Relaxed structures from a DFT study of one Co atom on free-standing pristine monolayer 1T-ZrS2

They can include metastable forms and reference structures, such as a clean host or a free molecule. Learned potentials proposed many of the starting structures, and made any amorphous part.

A slab (CoS32Zr16, net moment 3 μB), relaxed in r2SCAN+rVV10:
49
Lattice="14.7135 0 0 -7.3568 12.7423 0 0 0 17" pbc="T T F"
S 0.923 2.66 6.82
S 4.603 2.66 6.837
S 8.267 2.66 6.837
S 11.948 2.66 6.82
S -0.921 5.838 6.836
S 2.768 5.835 6.833
S 6.435 5.833 6.837
S 10.103 5.835 6.833
S -2.764 9.029 6.836
S 0.921 9.028 6.836
S 4.595 9.02 6.82
S 8.275 9.02 6.82
S -4.593 12.215 6.821
S -0.921 12.225 6.833
S 2.751 12.215 6.82
S 6.436 12.212 6.785
Zr -0.922 1.612 8.22
Zr 2.792 1.614 8.234
Zr 10.077 1.615 8.233
Zr 6.436 7.924 8.234
Zr -6.424 11.142 8.221
Zr 4.58 11.142 8.22
Zr 6.434 1.588 8.315
Zr -2.762 4.787 8.275
Zr 0.918 4.787 8.276
Zr 4.59 4.783 8.316
Zr 8.279 4.784 8.315
Zr -4.593 7.962 8.276
Zr -0.921 7.964 8.265
Zr 2.751 7.962 8.276
Zr -2.755 11.147 8.276
Zr 0.91 11.148 8.275
S 4.578 0.532 9.719
S 8.293 0.532 9.719
S -0.921 3.691 9.72
S 2.748 3.702 9.72
S 10.123 3.701 9.719
S -2.758 6.904 9.715
S 0.915 6.905 9.715
S 4.605 6.919 9.72
S 8.265 6.919 9.719
S -4.622 10.101 9.721
S -0.921 10.086 9.715
S 2.78 10.102 9.72
S 0.952 0.551 9.767
S 11.919 0.552 9.767
S 6.436 3.717 9.756
S 6.436 10.05 9.767
Co 6.435 12.213 10.215

A slab (CoS32Zr16, net moment 1 μB), relaxed in r2SCAN+rVV10:
49
Lattice="14.7135 0 0 -7.3568 12.7423 0 0 0 17" pbc="T T F"
S 6.366 12.252 6.623
S 2.773 5.832 6.743
S 8.271 8.943 6.651
S -2.764 9.03 6.749
S -4.528 12.258 6.654
S 0.929 2.646 6.753
S 4.631 2.662 6.774
S 8.27 2.658 6.815
S 11.912 2.663 6.757
S -0.929 5.836 6.751
S 6.448 5.808 6.775
S 10.101 5.801 6.752
S 0.919 9.038 6.751
S 4.61 9.023 6.754
S -0.893 12.244 6.753
S 2.731 12.244 6.759
Zr 8.267 11.154 7.815
Zr 13.757 1.628 8.14
Zr 10.12 7.916 8.147
Zr 4.549 11.166 8.142
Zr 2.796 1.625 8.171
Zr -2.76 4.782 8.222
Zr 0.913 4.789 8.179
Zr 4.592 4.781 8.228
Zr 6.427 7.916 8.17
Zr -0.917 7.962 8.178
Zr 2.748 7.965 8.179
Zr 0.916 11.148 8.222
Zr -2.715 11.172 8.15
Zr 6.453 1.604 8.267
Zr 10.108 1.598 8.255
Zr 8.275 4.762 8.266
S 0.902 0.496 9.585
S 4.558 0.509 9.639
S 11.985 0.513 9.625
S -0.913 3.698 9.641
S 2.744 3.703 9.639
S -2.771 6.92 9.631
S 0.913 6.905 9.626
S 4.602 6.921 9.639
S 8.275 6.947 9.637
S -4.622 10.099 9.594
S -0.941 10.088 9.631
S 2.777 10.091 9.641
S 6.46 10.119 9.584
S 8.278 0.52 9.691
S 6.424 3.724 9.712
S 10.126 3.72 9.689
Co -6.432 11.147 10.377

A slab (CoS32Zr16, net moment 1 μB), relaxed in r2SCAN+rVV10:
49
Lattice="14.7135 0 0 -7.3568 12.7423 0 0 0 17" pbc="T T F"
S 0.875 2.681 6.816
S 4.565 2.681 6.818
S 8.241 2.68 6.835
S 11.908 2.681 6.831
S -0.97 5.857 6.827
S 2.72 5.859 6.831
S 6.409 5.857 6.829
S 10.075 5.857 6.834
S -2.798 9.043 6.819
S 8.236 9.042 6.817
S 0.877 9.051 6.831
S 4.562 9.05 6.832
S -4.636 12.233 6.785
S -0.953 12.237 6.82
S 2.719 12.247 6.829
S 6.391 12.236 6.816
Zr 2.719 1.634 8.218
Zr 6.432 1.635 8.235
Zr 13.718 1.637 8.228
Zr 10.076 7.946 8.232
Zr -2.782 11.163 8.222
Zr 8.22 11.163 8.217
Zr 10.076 1.609 8.31
Zr 0.88 4.809 8.271
Zr 4.559 4.808 8.272
Zr 8.232 4.804 8.31
Zr 11.921 4.804 8.309
Zr -0.952 7.982 8.271
Zr 2.72 7.987 8.26
Zr 6.392 7.983 8.272
Zr 0.887 11.169 8.273
Zr 4.552 11.169 8.272
S 8.22 0.553 9.717
S 11.934 0.554 9.714
S -0.95 3.724 9.713
S 2.719 3.715 9.717
S 6.389 3.725 9.717
S -2.807 6.94 9.715
S 0.883 6.926 9.71
S 4.556 6.927 9.712
S 8.246 6.94 9.716
S -0.979 10.121 9.718
S 2.72 10.107 9.711
S 6.42 10.123 9.717
S 0.845 0.575 9.764
S 4.591 0.572 9.766
S 10.076 3.74 9.751
S -4.637 10.072 9.765
Co -4.641 12.235 10.215

A slab (CoS32Zr16, net moment 3 μB), relaxed in r2SCAN+rVV10:
49
Lattice="14.7135 0 0 -7.3568 12.7423 0 0 0 17" pbc="T T F"
S 0.918 2.711 7.049
S 4.632 2.676 7.031
S 11.919 2.676 7.032
S 8.275 8.986 7.033
S -4.552 12.185 7.049
S 6.387 12.185 7.049
S 8.275 2.674 7.059
S 6.452 5.833 7.059
S 10.098 5.832 7.059
S -0.927 5.866 7.075
S 2.763 5.866 7.075
S -2.742 9.009 7.075
S 0.918 9.027 7.099
S 4.578 9.009 7.075
S -0.897 12.205 7.074
S 2.733 12.205 7.075
Co 0.918 0.532 7.237
Zr 6.468 1.588 8.49
Zr 10.081 1.586 8.49
Zr -2.772 4.81 8.49
Zr 0.917 4.753 8.476
Zr 4.605 4.811 8.49
Zr -4.577 7.941 8.491
Zr 6.412 7.94 8.491
Zr -2.785 11.166 8.474
Zr 4.621 11.166 8.475
Zr 2.902 1.677 8.558
Zr 13.647 1.678 8.56
Zr 8.274 4.78 8.56
Zr -0.911 7.971 8.553
Zr 2.745 7.974 8.553
Zr 8.274 10.982 8.559
Zr 0.916 11.136 8.553
S 0.918 0.532 9.729
S 6.429 3.714 9.945
S 10.12 3.715 9.945
S 8.275 6.91 9.945
S 4.649 0.531 9.967
S 8.275 0.55 9.96
S 11.9 0.531 9.969
S -0.948 3.764 9.968
S 2.784 3.764 9.968
S -2.775 6.895 9.96
S 0.918 6.884 9.966
S 4.611 6.894 9.96
S -4.573 10.043 9.968
S 6.409 10.043 9.968
S -0.938 10.098 9.966
S 2.773 10.098 9.966
